Relaxed point defects in GaGeO3 (P-31m)

Each is one defect in a periodic cell, named by the atoms that it adds and removes. Nearby atoms may have rearranged, and its site needn't be the most stable one. Unless it was free, the lattice is the bulk crystal's, which may come from another functional.

Ga in place of one Ge atom (Ga17Ge15O48, atomic moments summing to 0.8 μB), loosely relaxed in r2SCAN:
80
Lattice="-4.956 -8.5841 0 -9.912 0 0 0 0 -11.69" pbc="T T T"
Ga -12.382 -7.161 -11.681
Ga -7.429 -7.144 -11.681
Ga -4.965 -5.722 -11.681
Ga -9.92 -2.866 -11.68
Ga -7.425 -1.425 -11.68
Ga -2.474 -1.441 -11.681
O -10.735 -7.119 -10.606
O -5.834 -7.062 -10.588
O -13.23 -5.751 -10.602
O -8.288 -5.738 -10.607
O -10.71 -4.312 -10.606
O -5.754 -4.274 -10.606
O -8.275 -2.834 -10.6
O -3.334 -2.846 -10.606
O -10.79 -1.523 -10.588
O -5.778 -1.465 -10.606
O -8.153 -0.001 -10.587
O -3.272 -0.001 -10.602
Ga 0.001 0 -10.114
Ge -7.434 -4.292 -9.981
Ge -2.478 -4.294 -9.982
Ge -4.953 0 -9.983
Ge -7.434 -4.293 -7.584
Ge -2.478 -4.291 -7.583
Ge -4.957 0 -7.582
Ge 0 -0.001 -7.549
O -4.114 -7.124 -6.955
O -11.548 -5.751 -6.951
O -4.162 -4.292 -6.95
O -9.069 -1.46 -6.956
O -4.114 -1.458 -6.95
O -1.686 0.001 -6.956
O -9.071 -7.126 -6.949
O -6.592 -5.75 -6.947
O -9.117 -4.291 -6.95
O -6.594 -2.834 -6.95
O -1.637 -2.834 -6.946
O -6.64 0.001 -6.946
Ga -12.378 -7.152 -5.854
Ga -7.442 -7.142 -5.854
Ga -9.913 -5.722 -5.858
Ga -4.962 -5.711 -5.854
Ga -9.917 -2.872 -5.854
Ga -4.957 -2.861 -5.858
Ga -7.423 -1.431 -5.854
Ga -2.485 -1.441 -5.854
O -10.75 -7.125 -4.757
O -5.797 -7.128 -4.771
O -3.325 -5.758 -4.767
O -8.278 -5.745 -4.758
O -10.71 -4.296 -4.759
O -5.754 -4.287 -4.758
O -8.281 -2.826 -4.765
O -3.323 -2.837 -4.758
O -5.793 -1.457 -4.759
O -0.84 -1.454 -4.772
O -8.234 0 -4.772
O -3.263 0.001 -4.766
Ge -9.905 -8.583 -4.129
Ge -7.438 -4.285 -4.126
Ge -2.482 -4.298 -4.128
Ge -0.001 0.001 -4.128
Ge -12.394 -4.303 -1.725
Ge -7.438 -4.284 -1.727
Ge -9.91 -0.002 -1.723
Ge -4.944 -0.001 -1.724
O -14.029 -7.133 -1.088
O -9.057 -7.124 -1.108
O -11.55 -5.764 -1.11
O -6.596 -5.743 -1.115
O -9.125 -4.284 -1.109
O -4.168 -4.302 -1.108
O -11.551 -2.843 -1.114
O -6.595 -2.823 -1.109
O -9.072 -1.454 -1.087
O -4.1 -1.463 -1.11
O -6.63 -0.001 -1.115
O -1.675 -0.001 -1.088
Ga -9.911 -5.724 -0.02
Ga -4.955 -2.862 -0.02

Ga in place of one Ge atom (Ga33Ge31O96, charge -1), loosely relaxed in r2SCAN:
160
Lattice="9.912 8.5841 0 -9.912 8.5841 0 0 8.5841 11.69" pbc="T T T"
Ga -0.01 2.839 0.013
Ga -4.952 5.722 0.007
Ga 0.005 5.712 0.004
Ga 4.962 5.711 0.001
Ga -2.471 7.147 0.009
Ga 2.485 7.144 0.006
Ga 7.456 7.144 0.009
Ga -7.438 7.168 0.018
Ga -7.439 9.989 0.015
Ga -2.471 10.008 0.008
Ga 2.485 10.011 0.007
Ga 7.456 10.014 0.01
Ga -4.952 11.432 0.005
Ga 0.005 11.443 0.004
Ga 4.961 11.443 0.002
Ga -0.01 14.317 0.013
O 1.642 2.834 1.098
O -0.792 4.302 1.1
O -3.314 5.746 1.101
O 1.641 5.747 1.105
O -5.778 7.116 1.103
O -0.835 7.119 1.104
O 4.117 7.117 1.101
O -8.168 8.579 1.069
O -3.262 8.578 1.107
O 1.693 8.577 1.104
O 6.635 8.578 1.091
O -5.779 10.041 1.102
O -0.835 10.037 1.103
O 4.116 10.04 1.101
O 9.042 10.087 1.064
O -3.314 11.41 1.101
O 1.641 11.409 1.106
O 6.582 11.424 1.096
O -5.745 12.868 1.102
O -0.791 12.854 1.099
O 4.166 12.871 1.102
O -3.33 14.318 1.095
O 1.641 14.323 1.098
O -0.871 15.654 1.064
Ge -2.473 4.285 1.724
Ge 2.482 4.284 1.724
Ge -4.95 8.579 1.727
Ge 0.006 8.578 1.725
Ge 4.959 8.579 1.72
Ge -2.473 12.872 1.722
Ge 2.481 12.873 1.724
Ga 0.001 17.162 1.702
Ge -4.96 8.585 4.132
Ge -0.002 8.584 4.126
Ge 4.958 8.585 4.126
Ge -7.435 12.873 4.133
Ge -2.476 12.882 4.127
Ge 2.477 12.881 4.132
Ge 7.436 12.871 4.127
Ge 0.007 17.169 4.08
O 0.841 7.123 4.748
O -1.688 8.585 4.748
O 3.27 8.586 4.748
O 0.84 10.046 4.748
O 0.794 4.29 4.762
O -1.637 5.749 4.753
O -4.115 7.126 4.757
O -4.116 10.045 4.757
O 5.8 10.042 4.753
O -6.594 11.417 4.766
O -1.636 11.421 4.753
O 3.319 11.419 4.754
O 8.278 11.419 4.766
O -4.163 12.879 4.753
O 0.794 12.881 4.762
O 5.75 12.876 4.753
O -6.593 14.335 4.753
O -1.635 14.334 4.766
O 3.318 14.337 4.765
O -4.112 15.713 4.755
O 0.839 15.722 4.818
O -1.667 17.169 4.808
O 3.275 17.17 4.775
O 0.839 18.616 4.817
Ga -2.477 7.152 5.849
Ga 2.476 7.156 5.847
Ga -2.477 10.018 5.849
Ga 2.476 10.015 5.846
Ga 4.957 11.442 5.846
Ga -4.955 14.313 5.847
Ga -0.001 5.721 5.851
Ga -4.957 11.449 5.854
Ga -0.001 11.45 5.851
Ga 0.004 14.317 5.866
Ga 4.955 14.306 5.853
Ga -2.469 15.747 5.857
Ga 2.471 15.741 5.871
Ga -2.469 18.592 5.856
Ga 2.471 18.598 5.871
Ga 0.004 20.021 5.865
O -0.841 7.131 6.937
O -3.27 8.585 6.943
O 1.679 8.586 6.935
O -0.841 10.041 6.938
O 4.11 10.042 6.943
O -3.319 11.422 6.944
O 1.635 11.414 6.945
O 6.588 11.413 6.941
O -5.747 12.884 6.949
O -0.794 12.876 6.948
O 4.166 12.87 6.948
O -8.277 14.341 6.946
O -3.323 14.341 6.942
O 6.594 14.332 6.945
O -5.803 15.712 6.942
O -0.794 21.462 6.948
O 1.642 14.326 6.968
O -0.849 15.698 6.987
O 4.119 15.706 6.954
O -3.278 17.169 6.953
O 1.701 17.169 6.994
O -0.85 18.64 6.988
O 4.119 18.631 6.955
O 1.641 20.012 6.968
Ge 0 8.586 7.584
Ge -7.43 12.888 7.581
Ge -2.48 12.885 7.57
Ge 2.483 12.866 7.582
Ge 7.432 12.868 7.57
Ge -4.959 17.168 7.574
Ge 0 17.17 7.571
Ge 4.959 17.168 7.575
Ge 0.003 8.579 9.984
Ge -2.482 12.886 9.97
Ge 2.479 12.857 9.985
Ge -4.944 17.161 9.97
Ge 0.006 17.163 9.983
Ge 4.967 17.162 9.984
Ge -2.481 21.44 9.97
Ge 2.479 21.468 9.986
O 0.851 10.048 10.57
O -1.643 11.43 10.574
O 3.323 11.401 10.606
O -4.168 12.881 10.592
O 0.794 12.866 10.604
O 5.744 12.858 10.591
O -6.589 14.34 10.608
O -1.63 14.34 10.594
O 3.322 14.322 10.6
O -9.061 15.695 10.571
O -4.1 15.703 10.595
O 0.849 15.703 10.605
O 5.804 15.699 10.6
O -6.622 17.162 10.58
O -1.678 17.162 10.607
O 3.278 17.162 10.601
O 8.217 17.163 10.566
O -4.1 18.619 10.595
O 0.85 18.622 10.606
O 5.803 18.625 10.602
O -1.63 19.985 10.594
O 3.321 20.002 10.599
O 0.794 21.459 10.605
O -1.642 22.895 10.575
